Relaxed structures: Fm-3m SrCl2(111) on P42/nmc HgI2(001)

7 cells of SrCl2(111) on 8 of HgI2(001), with [1-21] along [100]; the film is strained by +3.3% and +2.2% in the plane and −3.0% along its normal. The learned potential PET-MAD placed the film on the substrate, for up to three pairs of terminations. DFT then relaxed up to 6 Å on each side of the interface, with the rest of the substrate held and the rest of the film rigid, and the same atoms of each slab alone.

The interface (70 Cl, 32 Hg, 64 I and 35 Sr atoms), relaxed in r2SCAN+rVV10:
201
Lattice="-8.8052 0 0 -4.4026 -17.6103 0 0 0 56" pbc="T T F"
I -10.993 -13.208 6.846
I -6.59 -13.208 6.846
I -10.993 -8.806 6.846
I -6.59 -8.806 6.846
I -6.59 -4.403 6.846
I -2.188 -4.403 6.846
I -6.59 -0.001 6.846
I -2.188 -0.001 6.846
Hg -8.79 -13.215 8.618
Hg -4.388 -13.215 8.618
Hg -8.79 -8.812 8.618
Hg -4.388 -8.812 8.618
Hg -8.79 -4.41 8.618
Hg -4.388 -4.41 8.618
Hg -8.79 -0.007 8.618
Hg -4.388 -0.007 8.618
I -8.793 -15.411 10.383
I -4.391 -15.411 10.383
I -8.793 -11.008 10.383
I -4.391 -11.008 10.383
I -8.793 -6.606 10.383
I -4.391 -6.606 10.383
I -8.793 -2.203 10.383
I -4.391 -2.203 10.383
I -11.006 -13.208 13.03
I -6.604 -13.208 13.03
I -6.604 -8.805 13.03
I -2.201 -8.805 13.03
I -6.604 -4.403 13.03
I -2.201 -4.403 13.03
I -6.604 0 13.03
I -2.201 0 13.03
Hg -11.007 -15.409 14.8
Hg -6.604 -15.409 14.8
Hg -11.007 -11.007 14.8
Hg -6.604 -11.007 14.8
Hg -6.604 -6.604 14.8
Hg -2.201 -6.604 14.8
Hg -6.604 -2.201 14.8
Hg -2.201 -2.201 14.8
I -8.805 -15.409 16.57
I -4.403 -15.409 16.57
I -8.805 -11.007 16.57
I -4.403 -11.007 16.57
I -8.805 -6.604 16.57
I -4.403 -6.604 16.57
I -8.805 -2.201 16.57
I -4.403 -2.201 16.57
I -11.006 -13.208 19.316
I -6.604 -13.208 19.316
I -6.604 -8.805 19.316
I -2.201 -8.805 19.316
I -6.604 -4.403 19.316
I -2.201 -4.403 19.316
I -6.604 0 19.316
I -2.201 0 19.316
Hg -8.805 -13.208 21.086
Hg -4.403 -13.208 21.086
Hg -8.805 -8.805 21.086
Hg -4.403 -8.805 21.086
Hg -8.805 -4.403 21.086
Hg -4.403 -4.403 21.086
Hg -4.403 0 21.086
Hg 0 0 21.086
I -8.805 -15.409 22.856
I -4.403 -15.409 22.856
I -8.805 -11.007 22.856
I -4.403 -11.007 22.856
I -8.805 -6.604 22.856
I -4.403 -6.604 22.856
I -8.805 -2.201 22.856
I -4.403 -2.201 22.856
I -6.624 -13.209 25.431
I -6.663 -17.551 25.471
I -6.658 -8.864 25.464
I -6.694 -4.496 25.546
I -2.288 -4.311 25.547
I -11.04 -13.221 25.624
I -2.265 -8.746 25.6
I -6.671 -0.08 25.605
Hg -6.329 -15.349 27.233
Hg -6.351 -11.084 27.234
Hg -10.65 -15.506 27.287
Hg -10.673 -10.965 27.282
Hg -6.307 -6.787 27.269
Hg -1.873 -6.462 27.269
Hg -6.237 -2.39 27.284
Hg -1.864 -2.045 27.254
I -4.215 -15.431 29.001
I -8.533 -15.322 29.045
I -8.545 -11.008 29.045
I -4.231 -10.93 28.996
I -8.583 -6.688 29.037
I -4.216 -6.448 29.016
I -8.592 -2.297 29.027
I -4.157 -2.037 29.033
Cl -6.429 -13.199 31.587
Cl -6.421 -8.211 31.618
Cl -2.017 -0.578 31.623
Cl -2.005 -5.609 31.701
Cl -6.403 -3.181 31.7
Cl -10.797 -15.731 31.758
Cl -10.799 -10.667 31.757
Sr -4.951 -15.706 32.632
Sr -9.316 -13.199 32.65
Sr -4.951 -10.693 32.633
Sr -9.325 -8.16 32.644
Sr -4.94 -5.669 32.638
Sr -9.342 -3.121 32.637
Sr -4.923 -0.629 32.645
Cl -3.49 -13.199 33.535
Cl -7.853 -10.694 33.55
Cl -3.481 -8.156 33.537
Cl -7.865 -5.674 33.543
Cl -3.462 -3.114 33.544
Cl -7.884 -0.634 33.537
Cl -7.853 -15.704 33.551
Cl -4.948 -15.718 35.566
Cl -9.36 -13.2 35.565
Cl -4.948 -10.681 35.567
Cl -9.357 -8.174 35.562
Cl -4.951 -5.646 35.565
Cl -9.352 -3.143 35.565
Cl -4.955 -0.615 35.563
Sr -7.888 -15.715 36.494
Sr -3.485 -13.199 36.494
Sr -7.888 -10.684 36.494
Sr -3.485 -8.168 36.494
Sr -7.888 -5.652 36.494
Sr -3.485 -3.136 36.494
Sr -7.888 -0.621 36.494
Cl -10.822 -15.716 37.431
Cl -6.419 -13.2 37.431
Cl -10.821 -10.684 37.431
Cl -6.419 -8.168 37.431
Cl -2.016 -5.653 37.431
Cl -6.419 -3.137 37.431
Cl -2.016 -0.621 37.431
Cl -7.89 -15.716 39.456
Cl -3.488 -13.2 39.456
Cl -7.89 -10.684 39.456
Cl -3.488 -8.168 39.456
Cl -7.89 -5.653 39.456
Cl -3.488 -3.137 39.456
Cl -7.89 -0.621 39.456
Sr -10.823 -15.715 40.393
Sr -6.42 -13.199 40.393
Sr -10.823 -10.684 40.393
Sr -6.42 -8.168 40.393
Sr -2.018 -5.652 40.393
Sr -6.42 -3.136 40.393
Sr -2.018 -0.621 40.393
Cl -4.951 -15.716 41.33
Cl -9.354 -13.2 41.33
Cl -4.951 -10.684 41.33
Cl -9.354 -8.168 41.33
Cl -4.951 -5.653 41.33
Cl -9.354 -3.137 41.33
Cl -4.951 -0.621 41.33
Cl -10.825 -15.716 43.355
Cl -6.423 -13.2 43.355
Cl -10.825 -10.684 43.355
Cl -6.423 -8.168 43.355
Cl -2.02 -5.653 43.355
Cl -6.423 -3.137 43.355
Cl -2.02 -0.621 43.355
Sr -4.953 -15.715 44.292
Sr -9.355 -13.199 44.292
Sr -4.953 -10.684 44.292
Sr -9.355 -8.168 44.292
Sr -4.953 -5.652 44.292
Sr -9.355 -3.136 44.292
Sr -4.953 -0.621 44.292
Cl -7.889 -15.716 45.22
Cl -3.486 -13.2 45.22
Cl -7.889 -10.684 45.22
Cl -3.486 -8.169 45.22
Cl -7.889 -5.653 45.22
Cl -3.486 -3.137 45.22
Cl -7.889 -0.621 45.22
Cl -4.979 -15.719 47.237
Cl -9.382 -13.203 47.237
Cl -4.979 -10.687 47.237
Cl -9.382 -8.172 47.237
Cl -4.979 -5.656 47.237
Cl -9.382 -3.14 47.237
Cl -4.979 -0.624 47.237
Sr -7.913 -15.721 48.159
Sr -3.51 -13.205 48.159
Sr -7.913 -10.69 48.159
Sr -3.51 -8.174 48.159
Sr -7.913 -5.658 48.159
Sr -3.51 -3.142 48.159
Sr -7.913 -0.627 48.159
Cl -10.849 -15.715 49.178
Cl -6.446 -13.199 49.178
Cl -10.849 -10.683 49.178
Cl -6.446 -8.168 49.178
Cl -2.044 -5.652 49.178
Cl -6.446 -3.136 49.178
Cl -2.044 -0.62 49.178

The strained slab of Fm-3m SrCl2(111) alone (70 Cl and 35 Sr atoms), relaxed in r2SCAN+rVV10:
105
Lattice="-8.8052 0 0 -4.4026 -17.6103 0 0 0 30.72" pbc="T T F"
Cl -10.793 -15.717 6.574
Cl -6.391 -13.201 6.574
Cl -10.793 -10.685 6.574
Cl -6.391 -8.169 6.574
Cl -1.988 -5.654 6.574
Cl -6.391 -3.138 6.574
Cl -1.988 -0.622 6.574
Sr -4.93 -15.716 7.596
Sr -9.333 -13.2 7.596
Sr -4.93 -10.684 7.596
Sr -9.333 -8.168 7.596
Sr -4.93 -5.653 7.596
Sr -9.333 -3.137 7.596
Sr -4.93 -0.621 7.596
Cl -7.864 -15.716 8.517
Cl -3.461 -13.2 8.517
Cl -7.864 -10.684 8.517
Cl -3.461 -8.168 8.517
Cl -7.864 -5.653 8.517
Cl -3.461 -3.137 8.517
Cl -7.864 -0.621 8.517
Cl -4.947 -15.715 10.535
Cl -9.35 -13.2 10.535
Cl -4.947 -10.684 10.535
Cl -9.35 -8.168 10.535
Cl -4.947 -5.652 10.535
Cl -9.35 -3.137 10.535
Cl -4.947 -0.621 10.535
Sr -7.881 -15.715 11.462
Sr -3.479 -13.199 11.462
Sr -7.881 -10.684 11.462
Sr -3.479 -8.168 11.462
Sr -7.881 -5.652 11.462
Sr -3.479 -3.136 11.462
Sr -7.881 -0.62 11.462
Cl -10.815 -15.716 12.399
Cl -6.412 -13.2 12.399
Cl -10.815 -10.684 12.399
Cl -6.412 -8.168 12.399
Cl -2.01 -5.653 12.399
Cl -6.412 -3.137 12.399
Cl -2.01 -0.621 12.399
Cl -7.884 -15.716 14.424
Cl -3.481 -13.2 14.424
Cl -7.884 -10.684 14.424
Cl -3.481 -8.168 14.424
Cl -7.884 -5.653 14.424
Cl -3.481 -3.137 14.424
Cl -7.884 -0.621 14.424
Sr -10.816 -15.715 15.361
Sr -6.414 -13.199 15.361
Sr -10.816 -10.684 15.361
Sr -6.414 -8.168 15.361
Sr -2.011 -5.652 15.361
Sr -6.414 -3.136 15.361
Sr -2.011 -0.62 15.361
Cl -4.945 -15.716 16.298
Cl -9.348 -13.2 16.298
Cl -4.945 -10.684 16.298
Cl -9.348 -8.168 16.298
Cl -4.945 -5.653 16.298
Cl -9.348 -3.137 16.298
Cl -4.945 -0.621 16.298
Cl -10.819 -15.716 18.323
Cl -6.416 -13.2 18.323
Cl -10.819 -10.684 18.323
Cl -6.416 -8.168 18.323
Cl -2.014 -5.653 18.323
Cl -6.416 -3.137 18.323
Cl -2.014 -0.621 18.323
Sr -4.946 -15.715 19.26
Sr -9.349 -13.199 19.26
Sr -4.946 -10.684 19.26
Sr -9.349 -8.168 19.26
Sr -4.946 -5.652 19.26
Sr -9.349 -3.136 19.26
Sr -4.946 -0.62 19.26
Cl -7.882 -15.716 20.188
Cl -3.48 -13.2 20.188
Cl -7.882 -10.684 20.188
Cl -3.48 -8.168 20.188
Cl -7.882 -5.653 20.188
Cl -3.48 -3.137 20.188
Cl -7.882 -0.621 20.188
Cl -4.973 -15.719 22.205
Cl -9.375 -13.203 22.205
Cl -4.973 -10.687 22.205
Cl -9.375 -8.171 22.205
Cl -4.973 -5.656 22.205
Cl -9.375 -3.14 22.205
Cl -4.973 -0.624 22.205
Sr -7.906 -15.721 23.127
Sr -3.504 -13.205 23.127
Sr -7.906 -10.689 23.127
Sr -3.504 -8.174 23.127
Sr -7.906 -5.658 23.127
Sr -3.504 -3.142 23.127
Sr -7.906 -0.626 23.127
Cl -10.842 -15.715 24.146
Cl -6.44 -13.199 24.146
Cl -10.842 -10.683 24.146
Cl -6.44 -8.167 24.146
Cl -2.037 -5.652 24.146
Cl -6.44 -3.136 24.146
Cl -2.037 -0.62 24.146
